Relaxed structures: Pm-3m BaZrO3(100) on Fm-3m LaP(100)

5 cells of BaZrO3(100) on 5 of LaP(100), with [01-2] along [01-3]; the film is strained by +2.0% and +2.0% in the plane and −0.7% along its normal. The learned potential PET-MAD placed the film on the substrate, for up to three pairs of terminations. DFT then relaxed up to 6 Å on each side of the interface, with the rest of the substrate held and the rest of the film rigid, and the same atoms of each slab alone.

The interface (25 Ba, 40 La, 75 O, 40 P and 25 Zr atoms), relaxed in r2SCAN+rVV10:
205
Lattice="4.2778 8.5556 0 -8.5556 4.2778 0 0 0 56" pbc="T T F"
P -0.001 0.009 6.756
La -2.137 2.151 6.807
P -4.279 4.287 6.756
P -0.001 4.287 6.756
La -6.415 6.429 6.807
La -2.137 6.429 6.807
La 2.141 6.429 6.807
P -4.279 8.565 6.756
P -0.001 8.565 6.756
La -2.137 10.707 6.807
P -2.145 2.144 9.718
P -6.423 6.421 9.718
P -2.145 6.422 9.718
P 2.133 6.421 9.718
P -2.145 10.699 9.718
La 0.003 0.008 9.75
La -4.275 4.286 9.75
La 0.003 4.286 9.75
La -4.275 8.564 9.75
La 0.003 8.564 9.75
P 0 0 12.73
La -2.139 2.139 12.73
P -4.278 4.278 12.73
P 0 4.278 12.73
La -6.417 6.417 12.73
La -2.139 6.417 12.73
La 2.139 6.417 12.73
P -4.278 8.556 12.73
P 0 8.556 12.73
La -2.139 10.694 12.73
La 0 0 15.755
P -2.139 2.139 15.755
La -4.278 4.278 15.755
La 0 4.278 15.755
P -6.417 6.417 15.755
P -2.139 6.417 15.755
P 2.139 6.417 15.755
La -4.278 8.556 15.755
La 0 8.556 15.755
P -2.139 10.694 15.755
P 0 0 18.78
La -2.139 2.139 18.78
P -4.278 4.278 18.78
P 0 4.278 18.78
La -6.417 6.417 18.78
La -2.139 6.417 18.78
La 2.139 6.417 18.78
P -4.278 8.556 18.78
P 0 8.556 18.78
La -2.139 10.694 18.78
La 0 0 21.805
P -2.139 2.139 21.805
La -4.278 4.278 21.805
La 0 4.278 21.805
P -6.417 6.417 21.805
P -2.139 6.417 21.805
P 2.139 6.417 21.805
La -4.278 8.556 21.805
La 0 8.556 21.805
P -2.139 10.694 21.805
La -2.086 2.095 24.795
P -8.514 4.277 24.809
P -4.271 4.268 24.842
P -0.022 4.271 24.843
La 2.149 6.405 24.811
La -2.103 6.453 24.833
P -4.274 8.514 24.834
P 0.002 8.58 24.812
La -2.181 10.646 24.829
La -6.446 6.447 24.858
La -4.241 4.183 27.594
P 2.126 6.389 27.64
P -2.056 2.061 27.769
La -0.043 4.385 27.947
P -2.095 6.447 27.891
La 0.11 8.574 27.887
P -2.196 10.665 27.857
La -4.251 12.755 27.926
P -6.364 6.407 27.981
La -4.357 8.519 27.977
O 0.766 8.503 30.281
O -4.578 12.18 30.293
O 0.227 5.248 30.362
O -5.102 8.996 30.36
Zr -1.944 1.382 30.506
Zr -1.155 6.914 30.625
Zr -3.275 10.55 30.602
O -0.084 2.393 30.713
O -3.107 2.962 30.695
Zr 1.723 3.499 30.685
O -2.18 8.734 30.758
O -6.009 3.235 30.981
Zr -4.441 4.593 30.956
O -2.754 5.834 31.08
O -5.691 6.181 31.25
Ba 2.071 6.715 32.138
O -1.87 1.015 32.562
O 1.621 3.947 32.638
O -0.692 7.028 32.608
O -3.672 10.5 32.607
Ba -1.318 4.088 32.701
Ba -7.554 4.887 32.657
Ba -3.944 7.658 32.725
Ba -0.472 9.995 32.667
O -4.226 4.263 32.808
Zr -1.827 1.08 34.739
O -0.075 2.367 34.663
Zr 1.628 3.696 34.743
O -2.656 5.83 34.724
O -5.656 6.225 34.701
Zr -0.904 7.066 34.736
O -2.2 8.803 34.666
Zr -3.532 10.521 34.744
O -3.051 2.785 34.822
O -6.096 3.229 34.758
Zr -4.384 4.533 34.798
O 0.299 5.336 34.844
O 3.774 7.947 34.767
O 0.761 8.382 34.791
O -5.189 9.184 34.827
O -1.793 1.089 36.812
O 1.63 3.656 36.812
Ba -1.365 4.084 36.812
O -4.359 4.511 36.812
Ba -7.354 4.939 36.812
Ba 2.057 6.65 36.812
O -0.937 7.078 36.812
Ba -3.932 7.506 36.812
Ba -0.509 10.073 36.812
O -3.504 10.5 36.812
Zr -1.793 1.089 38.894
O -0.081 2.373 38.894
O -3.076 2.8 38.894
O -6.07 3.228 38.894
Zr 1.63 3.656 38.894
Zr -4.359 4.511 38.894
O 0.346 5.367 38.894
O -2.648 5.795 38.894
O -5.643 6.223 38.894
Zr -0.937 7.078 38.894
O 3.769 7.934 38.894
O 0.774 8.361 38.894
O -2.22 8.789 38.894
O -5.215 9.217 38.894
Zr -3.504 10.5 38.894
O -1.793 1.089 40.977
O 1.63 3.656 40.977
Ba -1.365 4.084 40.977
O -4.359 4.511 40.977
Ba -7.354 4.939 40.977
Ba 2.057 6.65 40.977
O -0.937 7.078 40.977
Ba -3.932 7.506 40.977
Ba -0.509 10.073 40.977
O -3.504 10.5 40.977
Zr -1.793 1.089 43.06
O -0.081 2.373 43.06
O -3.076 2.8 43.06
O -6.07 3.228 43.06
Zr 1.63 3.656 43.06
Zr -4.359 4.511 43.06
O 0.346 5.367 43.06
O -2.648 5.795 43.06
O -5.643 6.223 43.06
Zr -0.937 7.078 43.06
O 3.769 7.934 43.06
O 0.774 8.361 43.06
O -2.22 8.789 43.06
O -5.215 9.217 43.06
Zr -3.504 10.5 43.06
O -1.794 1.085 45.128
O 1.628 3.652 45.128
Ba -1.36 4.085 45.101
O -4.361 4.508 45.128
Ba -7.349 4.941 45.101
Ba 2.062 6.652 45.101
O -0.939 7.074 45.128
Ba -3.927 7.507 45.101
Ba -0.504 10.074 45.101
O -3.505 10.496 45.128
O -0.083 2.37 47.237
O -3.079 2.797 47.236
O -6.072 3.226 47.237
O 0.344 5.364 47.236
O -2.649 5.792 47.237
O -5.645 6.22 47.236
O 3.766 7.931 47.236
O 0.773 8.359 47.237
O -2.223 8.786 47.236
O -5.216 9.215 47.237
Zr -1.787 1.093 47.267
Zr 1.635 3.66 47.267
Zr -4.354 4.515 47.267
Zr -0.932 7.082 47.267
Zr -3.498 10.504 47.267
Ba -1.352 4.093 49.099
Ba -7.341 4.948 49.099
Ba 2.07 6.66 49.099
Ba -3.919 7.515 49.099
Ba -0.497 10.082 49.099
O -1.803 1.076 49.285
O 1.62 3.643 49.285
O -4.369 4.499 49.285
O -0.947 7.065 49.285
O -3.514 10.488 49.285

The strained slab of Pm-3m BaZrO3(100) alone (25 Ba, 75 O and 25 Zr atoms), relaxed in r2SCAN+rVV10:
125
Lattice="4.2778 8.5556 0 -8.5556 4.2778 0 0 0 32" pbc="T T F"
Zr -1.778 1.075 6.72
O -0.068 2.358 6.702
O -3.062 2.786 6.703
O -6.056 3.213 6.702
Zr 1.644 3.642 6.72
Zr -4.345 4.497 6.72
O 0.36 5.352 6.703
O -2.634 5.78 6.702
O -5.629 6.208 6.703
Zr -0.922 7.064 6.72
O 3.782 7.919 6.703
O 0.787 8.347 6.702
O -2.206 8.775 6.703
O -5.201 9.202 6.702
Zr -3.489 10.486 6.72
Ba -1.353 4.069 8.58
Ba -7.342 4.924 8.58
Ba 2.07 6.636 8.58
Ba -3.919 7.491 8.58
Ba -0.497 10.057 8.581
O -1.779 1.077 8.674
O 1.643 3.644 8.674
O -4.345 4.499 8.674
O -0.923 7.066 8.674
O -3.49 10.488 8.674
Zr -1.778 1.076 10.781
O -0.069 2.36 10.775
O -3.063 2.788 10.775
O -6.058 3.216 10.775
Zr 1.644 3.642 10.781
Zr -4.345 4.498 10.781
O 0.359 5.355 10.775
O -2.636 5.783 10.775
O -5.63 6.21 10.775
Zr -0.922 7.064 10.781
O 3.782 7.921 10.775
O 0.787 8.349 10.775
O -2.208 8.777 10.775
O -5.202 9.205 10.775
Zr -3.489 10.487 10.781
O -1.779 1.077 12.833
O 1.643 3.644 12.833
Ba -1.351 4.072 12.833
O -4.346 4.499 12.833
Ba -7.34 4.927 12.833
Ba 2.071 6.638 12.833
O -0.924 7.066 12.833
Ba -3.918 7.494 12.833
Ba -0.496 10.06 12.833
O -3.49 10.488 12.833
Zr -1.779 1.077 14.916
O -0.068 2.361 14.916
O -3.062 2.788 14.916
O -6.057 3.216 14.916
Zr 1.643 3.644 14.916
Zr -4.346 4.499 14.916
O 0.36 5.355 14.916
O -2.635 5.783 14.916
O -5.629 6.21 14.916
Zr -0.924 7.066 14.916
O 3.782 7.922 14.916
O 0.788 8.349 14.916
O -2.207 8.777 14.916
O -5.201 9.205 14.916
Zr -3.49 10.488 14.916
O -1.779 1.077 16.999
O 1.643 3.644 16.999
Ba -1.351 4.072 16.999
O -4.346 4.499 16.999
Ba -7.34 4.927 16.999
Ba 2.071 6.638 16.999
O -0.924 7.066 16.999
Ba -3.918 7.494 16.999
Ba -0.496 10.06 16.999
O -3.49 10.488 16.999
Zr -1.779 1.077 19.081
O -0.068 2.361 19.081
O -3.062 2.788 19.081
O -6.057 3.216 19.081
Zr 1.643 3.644 19.081
Zr -4.346 4.499 19.081
O 0.36 5.355 19.081
O -2.635 5.783 19.081
O -5.629 6.21 19.081
Zr -0.924 7.066 19.081
O 3.782 7.922 19.081
O 0.788 8.349 19.081
O -2.207 8.777 19.081
O -5.201 9.205 19.081
Zr -3.49 10.488 19.081
O -1.781 1.073 21.15
O 1.642 3.64 21.15
Ba -1.346 4.073 21.123
O -4.347 4.495 21.15
Ba -7.335 4.928 21.123
Ba 2.076 6.64 21.123
O -0.925 7.062 21.15
Ba -3.913 7.495 21.123
Ba -0.491 10.062 21.123
O -3.492 10.484 21.15
Zr -1.774 1.081 23.289
O -0.069 2.358 23.258
O -3.065 2.785 23.257
O -6.058 3.214 23.258
Zr 1.649 3.647 23.289
Zr -4.34 4.503 23.289
O 0.357 5.352 23.257
O -2.636 5.78 23.258
O -5.632 6.207 23.257
Zr -0.918 7.07 23.289
O 3.779 7.919 23.257
O 0.787 8.347 23.258
O -2.21 8.774 23.257
O -5.202 9.203 23.258
Zr -3.485 10.492 23.289
Ba -1.339 4.081 25.12
Ba -7.328 4.936 25.12
Ba 2.084 6.647 25.12
Ba -3.905 7.503 25.12
Ba -0.483 10.07 25.12
O -1.789 1.064 25.306
O 1.633 3.631 25.306
O -4.356 4.487 25.306
O -0.934 7.053 25.306
O -3.5 10.475 25.306

The interface (25 Ba, 40 La, 75 O, 40 P and 25 Zr atoms), relaxed in r2SCAN+rVV10:
205
Lattice="4.2778 8.5556 0 -8.5556 4.2778 0 0 0 56" pbc="T T F"
P -0.001 0.009 6.727
P -4.279 4.287 6.727
P -0.001 4.287 6.727
P -4.279 8.565 6.727
P -0.001 8.565 6.727
La -2.137 2.151 6.778
La -6.415 6.429 6.778
La -2.137 6.429 6.778
La 2.141 6.429 6.778
La -2.137 10.707 6.778
La 0.003 0.008 9.721
P -2.145 2.144 9.689
La -4.275 4.286 9.721
La 0.003 4.286 9.721
P -6.423 6.421 9.689
P -2.145 6.422 9.689
P 2.133 6.421 9.689
La -4.275 8.564 9.721
La 0.003 8.564 9.721
P -2.145 10.699 9.689
P 0 0 12.701
La -2.139 2.139 12.701
P -4.278 4.278 12.701
P 0 4.278 12.701
La -6.417 6.417 12.701
La -2.139 6.417 12.701
La 2.139 6.417 12.701
P -4.278 8.556 12.701
P 0 8.556 12.701
La -2.139 10.694 12.701
La 0 0 15.726
P -2.139 2.139 15.726
La -4.278 4.278 15.726
La 0 4.278 15.726
P -6.417 6.417 15.726
P -2.139 6.417 15.726
P 2.139 6.417 15.726
La -4.278 8.556 15.726
La 0 8.556 15.726
P -2.139 10.694 15.726
P 0 0 18.751
La -2.139 2.139 18.751
P -4.278 4.278 18.751
P 0 4.278 18.751
La -6.417 6.417 18.751
La -2.139 6.417 18.751
La 2.139 6.417 18.751
P -4.278 8.556 18.751
P 0 8.556 18.751
La -2.139 10.694 18.751
La 0 0 21.776
P -2.139 2.139 21.776
La -4.278 4.278 21.776
La 0 4.278 21.776
P -6.417 6.417 21.776
P -2.139 6.417 21.776
P 2.139 6.417 21.776
La -4.278 8.556 21.776
La 0 8.556 21.776
P -2.139 10.694 21.776
P -4.277 8.549 24.728
P -4.297 4.285 24.829
P 0.004 4.266 24.811
La -2.126 6.346 24.839
La -6.443 6.399 24.808
La 2.077 6.402 24.766
P 4.261 8.537 24.799
P -0.012 8.552 24.849
La -2.094 10.723 24.763
La -2.149 2.186 24.88
La -4.25 8.572 27.496
P 2.115 6.41 27.74
La 4.222 8.442 27.671
P -2.131 10.655 27.732
P -6.423 6.439 27.843
La -0.045 8.557 27.796
P -2.048 2.135 27.886
P -2.233 6.4 27.859
La 0.112 4.232 28.097
La -4.401 4.376 28.085
O 0.546 4.203 30.562
O -4.854 4.69 30.58
O -1.315 7.797 30.813
O -4.321 11.34 30.752
Ba 0.332 1.161 30.912
Ba 1.344 7.128 30.899
Ba -4.732 7.859 30.891
O 1.379 9.817 30.883
Ba -1.307 10.489 30.916
Ba -2.149 4.547 30.963
O -6.415 6.677 32.523
O 2.558 5.353 32.641
O -3.446 6.3 32.634
O -0.848 2.793 32.724
Zr 0.814 4.13 32.712
Zr -5.121 4.922 32.72
O -3.046 9.253 32.707
Zr -4.29 10.983 32.719
Zr -2.623 1.512 32.819
O -6.822 3.716 32.804
O -0.455 5.801 32.843
Zr -1.675 7.576 32.759
O -3.82 3.297 32.895
O 2.962 8.389 32.938
O -0.043 8.845 33.155
O 0.883 4.065 34.805
O -5.13 5.066 34.817
Ba 0.385 1.119 34.897
O -2.504 1.618 34.923
Ba -2.162 4.546 34.911
Ba 1.285 7.124 34.91
O -1.842 7.506 34.885
Ba -4.686 7.967 34.887
Ba -1.315 10.53 34.916
O -4.284 10.937 34.86
Zr -2.58 1.555 36.933
O -0.869 2.838 36.933
O -3.863 3.266 36.933
O -6.858 3.694 36.933
Zr 0.842 4.122 36.933
Zr -5.147 4.977 36.933
O 2.554 5.405 36.933
O -0.441 5.833 36.933
O -3.436 6.261 36.933
O -6.43 6.688 36.933
Zr -1.724 7.544 36.933
O 2.981 8.399 36.933
O -0.013 8.827 36.933
O -3.008 9.255 36.933
Zr -4.291 10.966 36.933
Ba 0.415 1.127 39.016
O -2.58 1.555 39.016
O 0.842 4.122 39.016
Ba -2.152 4.549 39.016
O -5.147 4.977 39.016
Ba 1.27 7.116 39.016
O -1.724 7.544 39.016
Ba -4.719 7.972 39.016
Ba -1.297 10.538 39.016
O -4.291 10.966 39.016
Zr -2.58 1.555 41.098
O -0.869 2.838 41.098
O -3.863 3.266 41.098
O -6.858 3.694 41.098
Zr 0.842 4.122 41.098
Zr -5.147 4.977 41.098
O 2.554 5.405 41.098
O -0.441 5.833 41.098
O -3.436 6.261 41.098
O -6.43 6.688 41.098
Zr -1.724 7.544 41.098
O 2.981 8.399 41.098
O -0.013 8.827 41.098
O -3.008 9.255 41.098
Zr -4.291 10.966 41.098
Ba 0.415 1.127 43.181
O -2.58 1.555 43.181
O 0.842 4.122 43.181
Ba -2.152 4.549 43.181
O -5.147 4.977 43.181
Ba 1.27 7.116 43.181
O -1.724 7.544 43.181
Ba -4.719 7.972 43.181
Ba -1.297 10.538 43.181
O -4.291 10.966 43.181
Zr -2.586 1.552 45.233
O -0.868 2.837 45.244
O -3.867 3.263 45.242
O -6.857 3.692 45.244
Zr 0.836 4.118 45.233
Zr -5.153 4.974 45.233
O 2.554 5.403 45.244
O -0.444 5.83 45.242
O -3.435 6.259 45.244
O -6.433 6.685 45.242
Zr -1.73 7.54 45.233
O 2.978 8.396 45.242
O -0.012 8.826 45.244
O -3.011 9.252 45.242
Zr -4.297 10.963 45.233
O -2.575 1.553 47.342
O 0.847 4.119 47.342
O -5.142 4.975 47.342
O -1.72 7.542 47.342
O -4.286 10.964 47.342
Ba 0.411 1.126 47.437
Ba -2.156 4.548 47.437
Ba 1.267 7.115 47.437
Ba -4.722 7.97 47.437
Ba -1.3 10.537 47.437
Zr -2.587 1.551 49.298
O -0.862 2.838 49.321
O -3.86 3.261 49.319
O -6.851 3.694 49.321
Zr 0.836 4.118 49.298
Zr -5.153 4.973 49.298
O 2.561 5.405 49.321
O -0.437 5.828 49.319
O -3.428 6.26 49.321
O -6.426 6.684 49.319
Zr -1.731 7.54 49.298
O 2.985 8.395 49.319
O -0.006 8.827 49.321
O -3.004 9.25 49.319
Zr -4.298 10.962 49.298

The strained slab of Pm-3m BaZrO3(100) alone (25 Ba, 75 O and 25 Zr atoms), relaxed in r2SCAN+rVV10:
125
Lattice="4.2778 8.5556 0 -8.5556 4.2778 0 0 0 32" pbc="T T F"
O -2.537 1.436 6.704
O 0.694 4.024 6.703
O -5.259 4.884 6.703
O -1.829 7.461 6.7
O -4.269 10.903 6.705
Ba 0.412 1.182 6.872
Ba -2.094 4.596 6.877
Ba 1.295 7.195 6.886
Ba -4.656 8.016 6.883
Ba -1.343 10.624 6.88
Zr -2.591 1.568 8.714
O -3.877 3.251 8.72
Zr 0.838 4.125 8.712
Zr -5.156 4.986 8.712
O 2.53 5.391 8.704
O -0.451 5.83 8.747
O -6.441 6.685 8.745
Zr -1.73 7.551 8.716
O -0.039 8.816 8.722
Zr -4.302 10.976 8.726
O -0.895 2.824 8.793
O -6.879 3.673 8.79
O -3.461 6.241 8.75
O 2.961 8.372 8.773
O -3.027 9.235 8.763
O -2.623 1.514 10.846
O 0.822 4.104 10.845
O -5.17 4.944 10.846
O -1.751 7.51 10.845
O -4.328 10.913 10.85
Ba 0.396 1.125 10.882
Ba -2.167 4.545 10.884
Ba 1.253 7.111 10.889
Ba -4.733 7.964 10.89
Ba -1.316 10.536 10.887
Zr -2.603 1.536 12.915
O -0.892 2.819 12.915
O -3.886 3.247 12.915
O -6.881 3.675 12.915
Zr 0.82 4.102 12.915
Zr -5.169 4.958 12.915
O 2.531 5.386 12.915
O -0.464 5.813 12.915
O -3.458 6.241 12.915
O -6.453 6.669 12.915
Zr -1.747 7.524 12.915
O 2.958 8.38 12.915
O -0.036 8.808 12.915
O -3.03 9.236 12.915
Zr -4.314 10.947 12.915
Ba 0.392 1.108 14.998
O -2.603 1.536 14.998
O 0.82 4.102 14.998
Ba -2.175 4.53 14.998
O -5.169 4.958 14.998
Ba 1.247 7.097 14.998
O -1.747 7.524 14.998
Ba -4.742 7.952 14.998
Ba -1.319 10.519 14.998
O -4.314 10.947 14.998
Zr -2.603 1.536 17.081
O -0.892 2.819 17.081
O -3.886 3.247 17.081
O -6.881 3.675 17.081
Zr 0.82 4.102 17.081
Zr -5.169 4.958 17.081
O 2.531 5.386 17.081
O -0.464 5.813 17.081
O -3.458 6.241 17.081
O -6.453 6.669 17.081
Zr -1.747 7.524 17.081
O 2.958 8.38 17.081
O -0.036 8.808 17.081
O -3.03 9.236 17.081
Zr -4.314 10.947 17.081
Ba 0.392 1.108 19.164
O -2.603 1.536 19.164
O 0.82 4.102 19.164
Ba -2.175 4.53 19.164
O -5.169 4.958 19.164
Ba 1.247 7.097 19.164
O -1.747 7.524 19.164
Ba -4.742 7.952 19.164
Ba -1.319 10.519 19.164
O -4.314 10.947 19.164
Zr -2.609 1.532 21.215
O -0.891 2.817 21.226
O -3.889 3.244 21.224
O -6.88 3.673 21.226
Zr 0.814 4.099 21.215
Zr -5.175 4.955 21.215
O 2.531 5.384 21.226
O -0.467 5.81 21.224
O -3.458 6.24 21.226
O -6.456 6.666 21.224
Zr -1.753 7.521 21.215
O 2.955 8.377 21.224
O -0.035 8.806 21.226
O -3.034 9.233 21.224
Zr -4.32 10.944 21.215
O -2.598 1.533 23.324
O 0.824 4.1 23.324
O -5.165 4.956 23.324
O -1.743 7.522 23.324
O -4.309 10.945 23.324
Ba 0.388 1.106 23.42
Ba -2.178 4.529 23.42
Ba 1.244 7.095 23.42
Ba -4.745 7.951 23.42
Ba -1.323 10.518 23.42
Zr -2.609 1.532 25.281
O -0.884 2.819 25.303
O -3.882 3.242 25.301
O -6.873 3.674 25.303
Zr 0.813 4.099 25.281
Zr -5.176 4.954 25.281
O 2.538 5.385 25.303
O -0.46 5.809 25.301
O -3.451 6.241 25.303
O -6.449 6.664 25.301
Zr -1.754 7.521 25.281
O 2.962 8.375 25.301
O -0.029 8.808 25.303
O -3.027 9.231 25.301
Zr -4.32 10.943 25.281
